Relaxed point defects in NaSrYWO6 (P21)

Each is one defect in a periodic cell, named by the atoms that it adds and removes. Nearby atoms may have rearranged, and its site needn't be the most stable one. Unless it was free, the lattice is the bulk crystal's, which may come from another functional.

One interstitial W atom (Na8O48Sr8W9Y8, charge +5, atomic moments summing to 0.9 μB), loosely relaxed in r2SCAN:
81
Lattice="-11.41 0 -0.0141 -5.7092 5.7643 8.1349 5.7092 5.7643 -8.1349" pbc="T T T"
O 3.998 5.756 -7.997
O -5.568 4.556 -6.441
W -1.424 5.318 -6.328
W -7.092 5.765 -6.051
O -2.99 6.622 -5.901
O 2.754 6.828 -5.848
W -1.459 7.501 -4.855
O -0.908 5.595 -4.359
O -6.63 5.865 -4.269
O 0.177 8.198 -4.17
Na -4.325 5.547 -4.121
Na -7.161 2.875 -4.034
Na 1.502 5.665 -4.005
O 1.066 2.902 -3.884
O -4.814 3.013 -3.864
Na -1.336 2.999 -3.859
O -2.452 7.498 -3.24
O -8.864 7.209 -2.368
O -8.448 4.053 -2.298
O -2.977 4.245 -2.232
Y -7.115 5.797 -2.155
W -4.369 2.946 -2.058
W -9.956 2.96 -2.073
Y -1.397 5.806 -2.099
O -2.941 10.059 -2.056
W -4.37 8.86 -2.046
W -9.981 8.66 -1.893
O 0.27 4.438 -1.792
O -5.46 7.3 -1.834
O 0.185 10.113 -1.818
O -5.766 1.616 -1.698
O -0.044 1.822 -1.585
O -5.584 4.326 -1.595
O 0.022 7.457 -1.556
O -5.603 10.064 -1.513
O -3.774 8.338 -0.243
Sr -4.219 0.261 -0.06
O -3.985 2.85 -0.064
O -9.587 3.012 -0.08
Sr -7.104 3.056 -0.074
Sr -7.049 8.549 -0.14
O -9.503 8.743 -0.148
Sr -10.128 0.235 -0.006
Sr -10.041 5.782 0.007
Sr -4.237 5.764 -0.005
Sr -1.383 8.892 0.031
O -7.68 11.138 0.03
Sr -1.436 3.091 0.069
O -1.779 5.675 0.075
O -7.489 5.791 0.144
O -5.545 10.234 1.415
O -6.089 1.384 1.58
O -11.692 7.238 1.575
O -11.654 1.506 1.7
O -11.374 4.545 1.694
O -5.717 4.601 1.701
O -6.038 7.387 1.751
W -12.838 5.757 2.041
Y -10.022 2.891 2.128
Y -4.266 2.883 2.131
W -7.012 5.912 2.064
Y -4.144 8.627 2.096
O -3.017 6.769 2.237
Y -10.047 8.537 2.175
O -2.514 4.168 2.254
O -8.799 6.466 2.285
O -8.062 9.582 2.289
O -2.43 9.925 2.254
O -7.859 3.373 2.619
O -12.379 5.931 3.833
Na -12.88 2.795 3.908
O -6.7 5.909 3.892
Na -10.036 5.802 4.169
Na -4.225 5.883 4.159
O -10.468 3.191 4.299
Na -7.032 3.849 4.698
O -14.429 4.041 5.425
Y -12.944 5.767 5.927
O -8.848 7.282 5.877
O -14.616 7.121 5.989
Y -7.123 6.031 6.122

O in place of one Na atom (Na7O49Sr8W8Y8, charge +1), loosely relaxed in r2SCAN:
80
Lattice="-11.41 0 -0.0141 -5.7092 5.7643 8.1349 5.7092 5.7643 -8.1349" pbc="T T T"
O -5.581 4.617 -6.427
W -7.116 5.762 -6.098
W -1.394 5.757 -6.075
O -2.959 6.784 -5.886
O 2.722 6.812 -5.911
O -0.849 5.71 -4.309
O -6.736 5.897 -4.263
Na -7.319 8.48 -4.156
Na -4.33 5.672 -4.123
Na -1.33 3.031 -3.993
Na 1.496 5.659 -4.048
O -4.749 3.022 -3.861
O 1.045 2.976 -3.899
O -4.963 8.478 -3.856
O 1.183 8.759 -3.852
O -8.374 3.868 -2.284
O -2.735 4.022 -2.273
O -3.272 7.055 -2.272
Y -1.395 5.866 -2.185
O -8.935 6.999 -2.213
O -8.356 9.668 -2.193
W -4.253 2.9 -2.072
W 1.432 2.871 -2.07
Y -7.182 5.692 -2.088
W -4.475 8.487 -2.069
W -9.959 8.641 -2.064
O -5.345 10.151 -1.759
O -5.737 1.687 -1.697
O -0.07 1.717 -1.664
O 0.31 4.384 -1.721
O 0.303 10.148 -1.688
O -5.427 4.391 -1.643
O -0.041 7.484 -1.646
O -5.852 7.418 -1.494
O -3.759 8.694 -0.252
O -9.587 2.823 -0.088
O -3.906 2.881 -0.101
Sr -7.082 2.964 -0.054
O -9.621 8.589 -0.076
Sr -10.005 0.183 -0.019
Sr -4.284 0.178 -0.03
Sr -1.385 3.079 -0.02
Sr -4.194 5.789 0.009
Sr -10.075 5.953 -0.005
Sr -1.285 8.837 0.029
Sr -7.184 8.944 0.005
O -1.716 5.677 0.073
O -1.781 11.396 0.071
O -7.51 11.456 0.081
O -7.633 5.461 0.23
O -5.945 7.278 1.445
O -5.959 1.444 1.61
O -11.7 1.505 1.64
O -5.615 10.308 1.568
O -11.317 4.568 1.714
O -11.692 7.27 1.674
O -5.77 4.53 1.758
W -12.825 5.754 2.037
W -7.023 5.929 2.044
Y -4.219 8.696 2.044
Y -4.326 2.862 2.123
Y -9.955 8.662 2.125
Y -9.995 2.842 2.165
O -2.506 4.179 2.243
O -8.68 6.79 2.228
O -3.007 6.805 2.172
O -8.136 9.895 2.265
O -2.425 9.904 2.277
O -8.343 4.311 2.971
O -12.422 5.922 3.846
O -6.524 6.191 3.812
Na -12.83 8.541 4.028
Na -4.184 5.7 4.059
Na -10.006 5.759 4.097
O -7.811 3.61 4.161
O -8.571 4.076 5.344
Y -7.065 5.79 5.932
O -14.666 7.006 5.858
O -8.878 7.102 5.88
Y -12.834 5.773 6.007

O in place of one Na atom (Na7O49Sr8W8Y8, charge -1), loosely relaxed in r2SCAN:
80
Lattice="-11.41 0 -0.0141 -5.7092 5.7643 8.1349 5.7092 5.7643 -8.1349" pbc="T T T"
O 3.947 5.708 -8.021
O -5.578 4.623 -6.438
W -7.114 5.79 -6.098
W -1.362 5.75 -6.101
O -2.917 6.787 -5.987
O 2.73 6.836 -5.868
O -2.433 4.15 -5.838
O 3.269 4.17 -5.847
O -0.7 5.693 -4.379
Na -4.406 5.387 -4.277
O -6.687 5.892 -4.276
Na -1.391 2.892 -4.068
Na -7.203 8.575 -4.077
Na 1.593 5.59 -4.036
O -4.722 3.028 -3.88
O 0.984 3.017 -3.865
O -3.013 6.848 -3.415
O -8.395 3.941 -2.284
O -2.675 3.954 -2.269
Y -1.395 5.859 -2.27
O -8.933 7.041 -2.339
O -8.363 9.693 -2.223
O -2.819 9.845 -2.178
W -4.237 2.909 -2.062
Y -7.101 5.81 -2.11
W 1.447 8.655 -2.064
W 1.427 2.914 -2.044
O -3.19 7.179 -1.971
W -4.384 8.855 -2.013
O -0.093 1.747 -1.668
O -5.775 1.751 -1.682
O -5.372 4.424 -1.665
O 0.313 4.422 -1.683
O -5.792 7.554 -1.727
O -0.021 7.476 -1.644
O 0.309 10.157 -1.614
O -5.462 10.253 -1.512
O -9.603 2.824 -0.109
O -3.852 2.825 -0.117
O -9.564 8.546 -0.104
O -3.901 8.57 -0.101
Sr -10.004 0.221 0.001
Sr -4.258 0.259 0.006
Sr -7.099 3.099 0.003
Sr -1.343 3.118 0.012
Sr -10.012 5.943 -0.002
Sr -4.284 5.965 0.021
Sr -7.12 8.846 0.012
Sr -1.393 8.823 -0.037
O -7.5 5.746 0.08
O -1.757 5.676 0.105
O -7.536 11.415 0.066
O -5.604 10.319 1.502
O -5.949 1.477 1.561
O -5.62 4.599 1.628
O -11.692 7.285 1.645
O -5.971 7.279 1.623
O -11.67 1.535 1.692
O -11.292 4.584 1.705
W -12.818 5.754 2.03
Y -4.323 2.9 2.134
W -7.115 5.78 2.058
Y -9.956 8.654 2.077
Y -4.276 8.677 2.103
Y -9.896 2.863 2.245
O -8.187 4.231 2.192
O -2.463 4.162 2.289
O -8.669 6.844 2.287
O -2.982 6.819 2.25
O -6.603 5.941 3.84
O -12.376 5.924 3.855
Na -4.236 5.696 4.029
Na -10.014 5.792 4.001
Na -12.811 8.568 4.033
O -4.617 3.117 4.285
O -10.555 3.242 4.326
O -14.691 7.04 5.826
O -8.936 7.058 5.819
Y -12.882 5.832 6.022
Y -7.092 5.779 5.974

O in place of one Na atom (Na7O49Sr8W8Y8, charge -3), loosely relaxed in r2SCAN:
80
Lattice="-11.41 0 -0.0141 -5.7092 5.7643 8.1349 5.7092 5.7643 -8.1349" pbc="T T T"
O -1.851 5.688 -8.032
O -5.549 4.59 -6.48
W -1.407 5.767 -6.085
W 4.287 5.751 -6.119
O -3.017 6.749 -5.904
O 2.689 6.713 -5.886
O -2.405 4.13 -5.792
Na -4.317 5.526 -4.262
O -6.638 5.834 -4.332
O -0.907 5.846 -4.295
Na -7.096 2.897 -4.066
Na -1.415 2.994 -3.851
O 0.952 3.021 -3.905
O -4.731 3.113 -3.884
Na 1.413 5.657 -3.899
O 1.056 8.74 -3.875
Na -6.991 8.675 -3.705
O -3.761 6.702 -2.428
O -8.804 7.097 -2.375
O -8.441 3.984 -2.306
O -8.481 9.793 -2.25
O -2.762 4.166 -2.182
Y -1.649 6.225 -2.229
O -2.188 8.45 -2.162
W -4.185 2.926 -2.084
W 1.402 2.901 -2.085
Y -7.018 5.824 -2.146
W -4.125 8.636 -2.107
W 1.451 8.619 -2.08
O -5.634 1.627 -1.755
O -0.062 1.668 -1.725
O 0.269 4.387 -1.714
O -5.847 7.55 -1.676
O -5.462 4.305 -1.586
O 0.142 7.356 -1.563
O -5.646 10.009 -1.623
O 0.293 10.097 -1.638
Sr -10.029 0.178 -0.075
O -3.816 2.701 -0.143
O -9.603 2.787 -0.148
Sr -7.089 3.048 -0.072
Sr -1.357 3.156 -0.125
Sr -4.351 5.957 -0.056
O -9.52 8.543 -0.091
O -3.876 8.564 -0.121
Sr -9.965 5.891 -0.038
Sr -7.059 8.814 -0.013
O -7.477 5.709 0.058
O -1.814 5.851 0.083
Sr -1.312 8.765 0.081
O -1.778 11.359 0.073
O -11.73 1.499 1.576
O -5.996 1.473 1.576
O -5.614 4.516 1.574
O -11.348 4.551 1.565
O -5.945 7.219 1.625
O -5.615 10.343 1.615
O -11.641 7.234 1.739
W -7.098 5.715 2.032
W -1.429 5.739 2.035
Y -4.29 2.824 2.084
Y -9.962 2.861 2.13
O -8.205 4.179 2.106
Y -9.904 8.637 2.094
Y -4.27 8.654 2.089
O -2.486 4.145 2.177
O -8.642 6.787 2.299
O -2.973 6.807 2.316
O -2.396 9.848 2.266
O -12.385 5.749 3.834
O -6.56 5.773 3.807
Na -4.203 5.636 4.108
Na -10.004 5.707 4.087
O -10.413 3.043 4.235
O -8.659 7.335 5.646
O -14.609 7.086 5.782
O -9.109 4.712 5.876
Y -7.168 5.601 5.924
Y -12.797 5.756 6.031
Sr -10 5.802 7.983

O in place of one Na atom (Na7O49Sr8W8Y8, charge +2, atomic moments summing to 0.9 μB), loosely relaxed in r2SCAN:
80
Lattice="-11.41 0 -0.0141 -5.7092 5.7643 8.1349 5.7092 5.7643 -8.1349" pbc="T T T"
O -5.577 4.626 -6.41
W -7.126 5.747 -6.081
W -1.392 5.764 -6.068
O -2.97 6.784 -5.899
O 2.704 6.788 -5.899
O -0.852 5.735 -4.306
O -6.718 5.941 -4.261
Na -4.323 5.644 -4.113
Na -7.328 8.489 -4.144
Na -1.339 3.013 -3.971
Na 1.476 5.699 -4.019
O -4.745 3.023 -3.859
O 1.033 2.958 -3.904
O 1.162 8.776 -3.852
O -4.921 8.489 -3.85
O -8.373 3.878 -2.303
O -2.738 4.022 -2.261
O -3.287 7.047 -2.274
Y -1.395 5.867 -2.184
O -8.925 7.019 -2.211
O -8.359 9.681 -2.196
W -4.263 2.905 -2.067
W 1.446 2.886 -2.081
Y -7.188 5.692 -2.099
W -9.965 8.653 -2.065
W -4.509 8.453 -2.038
O -5.28 10.177 -1.818
O -5.751 1.703 -1.694
O -0.084 1.744 -1.656
O 0.319 4.394 -1.737
O -0.039 7.486 -1.658
O 0.296 10.16 -1.687
O -5.433 4.399 -1.648
O -5.88 7.429 -1.459
O -3.745 8.714 -0.276
O -9.595 2.832 -0.097
O -3.909 2.887 -0.096
O -9.635 8.603 -0.072
Sr -9.992 0.176 -0.022
Sr -4.295 0.202 -0.026
Sr -7.087 2.969 -0.038
Sr -1.394 3.118 -0.026
Sr -4.165 5.753 0.013
Sr -10.083 5.956 0.002
Sr -1.26 8.833 0.038
Sr -7.212 8.977 0.014
O -1.699 5.685 0.072
O -1.801 11.37 0.083
O -7.506 11.453 0.08
O -7.63 5.468 0.23
O -5.942 7.316 1.422
O -11.741 1.506 1.601
O -5.971 1.459 1.621
O -5.614 10.317 1.564
O -11.313 4.581 1.734
O -11.686 7.275 1.689
O -5.761 4.55 1.756
W -12.83 5.768 2.043
W -6.989 5.968 2.006
Y -10.082 2.793 2.118
Y -4.317 2.857 2.13
O -3.02 6.808 2.143
Y -9.944 8.657 2.136
Y -4.207 8.718 2.055
O -2.5 4.181 2.238
O -8.685 6.729 2.261
O -8.125 9.889 2.279
O -2.403 9.884 2.313
O -8.3 4.127 2.979
O -6.564 6.129 3.809
O -12.45 5.953 3.852
Na -12.812 8.512 4.041
O -7.798 3.494 4.071
Na -4.198 5.672 4.079
Na -10.062 5.799 4.115
O -8.374 4.004 5.213
O -14.675 7.013 5.866
O -8.903 7.086 5.879
Y -12.835 5.782 6.008
Y -7.05 5.865 6

O in place of one Na atom (Na7O49Sr8W8Y8, charge -2, atomic moments summing to 0.9 μB), loosely relaxed in r2SCAN:
80
Lattice="-11.41 0 -0.0141 -5.7092 5.7643 8.1349 5.7092 5.7643 -8.1349" pbc="T T T"
O -5.571 4.594 -6.489
W -7.114 5.769 -6.125
W -1.4 5.761 -6.091
O 2.703 6.749 -5.873
O -3.001 6.752 -5.899
O -2.413 4.128 -5.826
O -0.887 5.792 -4.304
O -6.636 5.853 -4.317
Na -4.309 5.552 -4.239
Na -1.426 2.925 -3.952
Na 1.459 5.655 -3.989
O 0.96 3.043 -3.898
O -4.759 3.122 -3.882
Na -7.069 8.645 -3.867
O 1.053 8.738 -3.863
O -8.85 7.071 -2.355
O -2.317 8.249 -2.368
O -8.423 3.973 -2.306
O -3.688 6.693 -2.336
O -8.471 9.773 -2.252
O -2.728 4.086 -2.237
Y -1.511 6.009 -2.191
W -4.218 2.927 -2.088
W 1.42 2.914 -2.085
Y -7.054 5.809 -2.141
W -4.213 8.636 -2.093
W 1.443 8.616 -2.072
O -5.68 1.661 -1.73
O -0.069 1.714 -1.695
O 0.273 4.408 -1.702
O -5.851 7.55 -1.714
O -5.434 4.35 -1.593
O -5.589 10.059 -1.646
O 0.249 10.09 -1.647
O 0.095 7.372 -1.549
Sr -10.028 0.178 -0.058
O -3.827 2.74 -0.14
O -9.587 2.807 -0.148
Sr -1.359 3.131 -0.062
O -3.864 8.513 -0.138
O -9.531 8.558 -0.096
Sr -7.072 3.066 -0.046
Sr -9.967 5.91 -0.015
Sr -4.331 5.938 0.011
Sr -7.075 8.835 -0.023
Sr -1.346 8.806 0.005
O -7.477 5.72 0.067
O -1.814 5.765 0.09
O -1.755 11.449 0.087
O -7.559 11.453 0.091
O -11.699 1.517 1.623
O -5.99 1.47 1.585
O -5.618 4.54 1.616
O -11.335 4.563 1.604
O -5.954 7.247 1.61
O -5.608 10.341 1.579
O -11.679 7.263 1.683
W -12.823 5.748 2.036
W -7.106 5.747 2.042
Y -4.296 2.84 2.098
Y -9.935 2.871 2.132
O -8.201 4.207 2.136
Y -9.931 8.646 2.093
Y -4.274 8.661 2.086
O -2.48 4.155 2.25
O -2.416 9.88 2.244
O -8.653 6.811 2.305
O -2.968 6.814 2.307
O -12.348 5.815 3.841
O -6.56 5.858 3.816
Na -12.826 8.612 4.013
Na -4.202 5.633 4.056
O -10.431 3.034 4.246
Na -9.962 5.655 4.18
O -8.763 7.258 5.656
O -14.648 7.075 5.774
Y -7.115 5.736 5.941
O -8.927 4.567 5.995
Y -12.821 5.773 6.025
Sr -9.979 5.849 7.995

O in place of one Sr atom (Na8O49Sr7W8Y8, charge -2), loosely relaxed in r2SCAN:
80
Lattice="-11.41 0 -0.0141 -5.7092 5.7643 8.1349 5.7092 5.7643 -8.1349" pbc="T T T"
O 3.907 5.693 -8.012
O -5.599 4.603 -6.464
W -7.108 5.788 -6.054
W -1.409 5.767 -6.115
O -2.991 6.797 -5.903
O 2.735 6.839 -5.859
O -2.405 4.126 -5.809
O -0.962 5.909 -4.29
O -6.709 5.848 -4.242
Na -4.359 5.876 -4.081
Na -7.055 8.462 -4.081
Na 1.445 5.666 -4.031
O -4.648 8.692 -3.953
O 0.749 2.929 -3.902
O -4.725 2.953 -3.889
Na -1.435 8.433 -3.922
O 0.949 8.718 -3.896
O -8.506 3.84 -2.728
O -2.639 3.861 -2.276
O -8.94 7.015 -2.281
O -3.227 7.011 -2.301
O -8.43 9.702 -2.347
O -2.716 9.667 -2.253
W -4.293 2.883 -2.058
W 1.426 2.857 -2.136
Y -1.435 5.711 -2.149
W -4.307 8.614 -2.117
W 1.442 8.631 -2.095
Y -7.195 5.54 -2.041
O -5.262 4.469 -1.757
O -5.807 7.44 -1.781
O -5.708 1.686 -1.699
O -0.152 1.707 -1.708
O 0.353 4.429 -1.707
O -0.11 7.478 -1.697
O -5.425 10.135 -1.731
O 0.303 10.125 -1.657
O -9.719 2.719 -0.244
O -8.13 4.715 -0.194
O -3.814 2.789 -0.124
O -3.924 8.522 -0.134
O -9.579 8.556 -0.134
Sr -10.039 0.212 -0.032
Sr -4.313 0.189 -0.034
Sr -1.317 3.049 -0.01
Sr -10.135 6.049 -0.031
Sr -4.337 5.981 -0.004
Sr -7.072 8.803 -0.043
Sr -1.411 8.833 0.007
O -1.781 5.657 0.123
O -7.573 11.321 0.094
O -7.346 5.96 0.202
O -5.962 1.425 1.622
O -5.605 10.346 1.608
O -11.657 1.514 1.711
O -11.27 4.604 1.688
O -11.704 7.287 1.68
O -5.998 7.321 1.652
O -5.515 4.733 1.827
Y -4.354 2.886 2.028
Y -9.751 2.989 1.958
W -12.832 5.734 2.07
Y -9.929 8.683 2.111
Y -4.304 8.673 2.147
O -2.444 4.142 2.32
W -7.028 5.79 2.287
O -2.969 6.818 2.266
O -2.454 9.925 2.252
O -8.622 6.844 2.385
O -8.053 4.254 2.639
O -12.382 5.901 3.877
Na -12.786 8.505 3.878
O -6.469 6.08 3.982
Na -4.18 5.599 4.053
Na -10.019 5.774 4.084
Na -7.234 8.483 4.135
O -14.735 6.963 5.752
O -8.922 7.016 5.799
Y -7.151 5.778 6.062
Y -12.868 5.853 6.066

O in place of one Sr atom (Na8O49Sr7W8Y8, charge -4), loosely relaxed in r2SCAN:
80
Lattice="-11.41 0 -0.0141 -5.7092 5.7643 8.1349 5.7092 5.7643 -8.1349" pbc="T T T"
O 3.955 5.738 -8.028
O -5.598 4.59 -6.473
W -7.122 5.791 -6.081
W -1.407 5.755 -6.131
O -2.988 6.78 -5.893
O 2.696 6.801 -5.866
O -0.953 5.876 -4.302
O -6.733 5.796 -4.24
Na -7 8.5 -4.197
Na -4.354 5.795 -4.099
Na 1.46 5.563 -4.045
O -4.772 2.991 -3.905
O 0.919 3.119 -3.888
O 0.972 8.728 -3.922
Na -1.376 8.39 -3.753
O -8.467 3.911 -2.363
O -3.194 7.044 -2.382
O -8.398 9.655 -2.354
O -2.637 3.815 -2.348
O -8.98 6.983 -2.328
W 1.42 2.838 -2.071
W -4.28 2.854 -2.085
Y -1.431 5.678 -2.132
W -4.29 8.635 -2.131
W 1.455 8.616 -2.112
O -2.7 9.664 -2.108
Y -7.129 5.633 -2
O -0.188 1.718 -1.853
O -5.772 7.46 -1.894
O -5.744 1.695 -1.731
O -5.244 4.462 -1.744
O -0.133 7.484 -1.739
O 0.305 10.134 -1.711
O -5.413 10.151 -1.689
O 0.322 4.413 -1.628
O -9.839 2.589 -0.22
O -3.8 2.744 -0.156
O -9.603 8.565 -0.167
Sr -4.271 0.176 -0.064
O -3.95 8.475 -0.131
Sr -10.065 0.161 -0.018
Sr -1.271 3 -0.007
Sr -9.942 5.978 -0.023
Sr -4.405 6 0.041
O -7.259 6.284 0.037
Sr -7.033 8.733 0.021
Sr -1.405 8.857 -0.011
O -1.855 5.609 0.099
O -7.596 11.326 0.077
O -8.326 4.428 0.892
O -5.971 1.414 1.59
O -11.288 4.571 1.649
O -11.706 7.247 1.6
O -5.603 10.346 1.591
O -5.6 4.652 1.716
O -11.687 1.51 1.779
O -5.946 7.301 1.79
Y -4.37 2.887 2.01
Y -9.566 3.082 2.016
W -7.238 5.608 2.003
W -12.81 5.71 2.033
Y -4.319 8.628 2.123
Y -9.949 8.651 2.104
O -2.439 9.898 2.235
O -2.464 4.116 2.283
O -8.72 6.83 2.262
O -2.943 6.805 2.272
O -8.133 9.878 2.294
O -8.075 4.287 3.22
O -12.354 5.836 3.847
O -6.577 6.086 3.81
Na -4.351 5.708 3.872
Na -7.068 8.356 3.932
Na -9.931 5.631 4.026
Na -12.842 8.648 4.013
O -10.365 3.073 4.201
O -14.719 6.984 5.692
Y -7.139 5.74 5.816
O -8.973 6.973 5.77
Y -12.866 5.816 6.041

O in place of one Sr atom (Na8O49Sr7W8Y8, charge -1, atomic moments summing to 0.9 μB), loosely relaxed in r2SCAN:
80
Lattice="-11.41 0 -0.0141 -5.7092 5.7643 8.1349 5.7092 5.7643 -8.1349" pbc="T T T"
O 3.868 5.689 -8.01
O -5.622 4.594 -6.496
W -7.122 5.784 -6.087
W -1.418 5.782 -6.1
O 3.226 4.17 -5.857
O -3.016 6.793 -5.884
O 2.736 6.849 -5.855
O -2.421 4.137 -5.788
O -6.644 5.89 -4.276
O -0.964 5.948 -4.282
Na -4.282 5.677 -4.055
Na -7.081 8.511 -4.111
Na 1.433 5.695 -4.02
O 0.738 2.929 -3.895
O -4.729 2.991 -3.913
Na -1.447 8.436 -3.916
O 0.965 8.69 -3.887
O -4.71 8.751 -3.919
O -8.579 3.986 -2.681
O -2.634 3.886 -2.287
O -3.245 7.045 -2.309
O -8.45 9.742 -2.338
Y -7.137 5.594 -2.176
Y -1.447 5.742 -2.151
O -8.914 7.019 -2.238
O -2.746 9.699 -2.243
W -4.286 2.895 -2.08
W 1.4 2.899 -2.117
W -4.327 8.63 -2.094
W 1.442 8.638 -2.079
O -5.21 4.53 -1.82
O -5.717 1.727 -1.716
O 0.289 4.444 -1.692
O -5.831 7.445 -1.733
O -0.098 7.471 -1.673
O 0.293 10.126 -1.651
O -5.449 10.158 -1.703
O -0.122 1.716 -1.64
O -9.673 2.88 -0.216
O -7.294 4.157 -0.225
O -3.837 2.813 -0.137
O -9.568 8.549 -0.133
O -3.945 8.539 -0.12
Sr -7.083 8.874 -0.053
Sr -10.039 0.242 -0.026
Sr -4.338 0.199 -0.027
Sr -1.349 3.088 -0.009
Sr -10.156 6.01 -0.031
Sr -4.3 5.974 -0.007
Sr -1.427 8.821 0.013
O -1.788 5.688 0.123
O -7.586 11.358 0.103
O -7.514 5.461 0.167
O -6.06 7.255 1.536
O -5.967 1.428 1.626
O -5.631 10.343 1.62
O -11.677 1.518 1.656
O -11.293 4.604 1.71
O -11.694 7.279 1.656
O -5.53 4.736 1.844
Y -9.831 2.941 2.027
Y -4.361 2.886 2.032
W -12.841 5.754 2.077
Y -9.939 8.684 2.09
Y -4.337 8.666 2.139
O -8.605 6.831 2.22
O -2.478 4.172 2.313
W -7.023 5.779 2.331
O -2.975 6.847 2.271
O -8.113 4.272 2.626
O -12.395 5.929 3.883
Na -12.814 8.495 3.899
O -6.479 6.103 4.013
Na -10.012 5.646 4.06
Na -4.126 5.582 4.102
Na -7.247 8.545 4.132
O -14.706 7.047 5.779
O -8.918 7.04 5.762
Y -7.16 5.791 6.092
Y -12.859 5.881 6.073

O in place of one Sr atom (Na8O49Sr7W8Y8, charge -3, atomic moments summing to 0.9 μB), loosely relaxed in r2SCAN:
80
Lattice="-11.41 0 -0.0141 -5.7092 5.7643 8.1349 5.7092 5.7643 -8.1349" pbc="T T T"
O 3.946 5.733 -8.04
W -1.411 5.749 -6.133
W -7.116 5.787 -6.09
O -3.001 6.766 -5.901
O 2.714 6.81 -5.877
O -6.703 5.807 -4.261
O -0.964 5.878 -4.304
Na -7.025 8.52 -4.185
Na -4.326 5.755 -4.1
Na 1.435 5.595 -4.031
O -4.77 2.991 -3.909
O 0.922 3.106 -3.891
O 0.973 8.707 -3.918
Na -1.378 8.369 -3.789
O -8.46 3.926 -2.363
O -3.206 7.036 -2.367
O -2.636 3.822 -2.344
O -8.965 6.985 -2.318
O -8.406 9.663 -2.348
O -2.702 9.672 -2.183
W -4.287 2.863 -2.088
W 1.429 2.853 -2.076
Y -7.113 5.653 -2.054
Y -1.432 5.682 -2.135
W -4.289 8.63 -2.128
W 1.453 8.613 -2.11
O -5.786 7.473 -1.86
O -0.17 1.727 -1.827
O -5.244 4.474 -1.758
O -5.742 1.698 -1.734
O -0.123 7.472 -1.731
O 0.305 10.127 -1.709
O -5.408 10.15 -1.705
O 0.329 4.419 -1.637
O -9.809 2.626 -0.212
O -3.816 2.766 -0.154
O -9.6 8.548 -0.161
Sr -4.291 0.189 -0.063
O -3.93 8.486 -0.14
Sr -10.049 0.165 -0.039
Sr -1.303 3.015 -0.018
Sr -9.956 5.973 -0.015
Sr -4.377 5.986 0.02
O -7.282 6.186 0.044
Sr -7.057 8.744 -0.007
Sr -1.396 8.844 -0.023
O -1.849 5.617 0.098
O -7.589 11.317 0.074
O -8.234 4.399 1.03
O -5.971 1.408 1.596
O -11.29 4.568 1.644
O -11.704 7.243 1.6
O -5.608 10.337 1.584
O -11.31 10.356 1.638
O -11.675 1.515 1.746
O -5.562 4.69 1.762
O -5.98 7.322 1.777
Y -4.369 2.885 2.011
Y -9.708 2.989 2.014
W -12.824 5.717 2.034
W -7.166 5.698 2.029
Y -4.303 8.65 2.117
Y -9.952 8.656 2.1
O -2.438 9.904 2.235
O -2.46 4.12 2.282
O -8.713 6.822 2.266
O -2.957 6.806 2.266
O -8.129 9.869 2.295
O -8.09 4.26 3.109
O -12.359 5.844 3.844
O -6.602 6.067 3.843
Na -4.335 5.689 3.917
Na -9.943 5.636 4.035
Na -7.089 8.391 3.978
Na -12.84 8.609 4.011
O -10.378 3.025 4.192
O -14.715 6.995 5.701
O -8.966 6.984 5.781
Y -7.139 5.765 5.896
Y -12.864 5.822 6.037

O in place of one Y atom (Na8O49Sr8W8Y7, charge +1), loosely relaxed in r2SCAN:
80
Lattice="-11.41 0 -0.0141 -5.7092 5.7643 8.1349 5.7092 5.7643 -8.1349" pbc="T T T"
O -5.604 4.605 -6.495
W -7.107 5.821 -6.086
W -1.436 5.779 -6.069
O -3 6.849 -5.914
O 2.738 6.855 -5.886
O -2.496 4.145 -5.822
O 3.291 4.191 -5.839
O -1.078 5.828 -4.308
O -6.604 5.97 -4.309
Na -6.941 8.477 -4.232
Na -7.135 2.959 -4.027
O -4.812 2.81 -3.892
O 1.058 2.898 -3.899
Na -1.199 3.484 -3.857
Na -3.807 5.458 -3.937
Na -1.466 8.131 -3.825
O 0.884 8.519 -3.822
Na 1.101 5.697 -3.741
O -8.252 9.618 -2.508
O -2.794 3.836 -2.319
O -8.38 3.932 -2.287
O -3.503 6.952 -2.279
Y -7.124 5.781 -2.178
O -9.119 6.955 -2.244
W -9.765 8.74 -2.159
O -2.595 9.563 -2.238
W -9.956 2.9 -2.061
W -4.283 2.851 -2.077
W -4.272 8.759 -2.043
O -5.799 7.533 -1.771
O -0.069 1.684 -1.682
O 0.354 4.337 -1.728
O -5.458 4.356 -1.747
O 0.342 10.046 -1.734
O -5.829 1.682 -1.57
O -1.613 6.244 -1.617
O -0.649 7.161 -1.629
O -5.391 10.173 -1.571
O -1.897 5.831 -0.346
Sr -1.411 3.184 -0.181
O -9.658 8.504 -0.246
O -9.557 2.787 -0.13
O -3.919 2.831 -0.099
Sr -4.412 5.934 -0.066
O -3.864 8.55 -0.124
Sr -10.059 0.244 0
Sr -7.069 3.131 0
O -7.42 5.762 0.033
Sr -9.954 5.904 -0.048
Sr -4.294 0.261 0.06
Sr -7.067 8.79 0.118
Sr -1.385 8.918 0.095
O -7.626 11.304 0.088
O -1.788 11.424 0.093
O -11.41 4.599 1.501
O -6.007 1.487 1.621
O -11.733 1.58 1.592
O -11.658 7.202 1.573
O -5.645 10.335 1.647
O -5.64 4.575 1.662
O -5.891 7.235 1.682
Y -9.965 2.901 2.095
Y -4.292 2.919 2.126
O -2.475 4.284 2.142
W -7.123 5.787 2.054
O -8.671 6.866 2.119
Y -9.97 8.687 2.13
Y -4.235 8.731 2.1
O -8.224 4.234 2.168
W -12.718 5.787 2.233
O -2.828 6.879 2.196
O -12.227 5.802 3.939
O -6.742 5.87 3.853
Na -4.425 6.151 3.991
Na -9.836 5.782 4.056
O -10.378 3.21 4.262
O -14.66 6.972 5.829
O -9.014 6.932 5.922
Y -7.137 5.794 6.02
Y -12.847 5.845 6.137
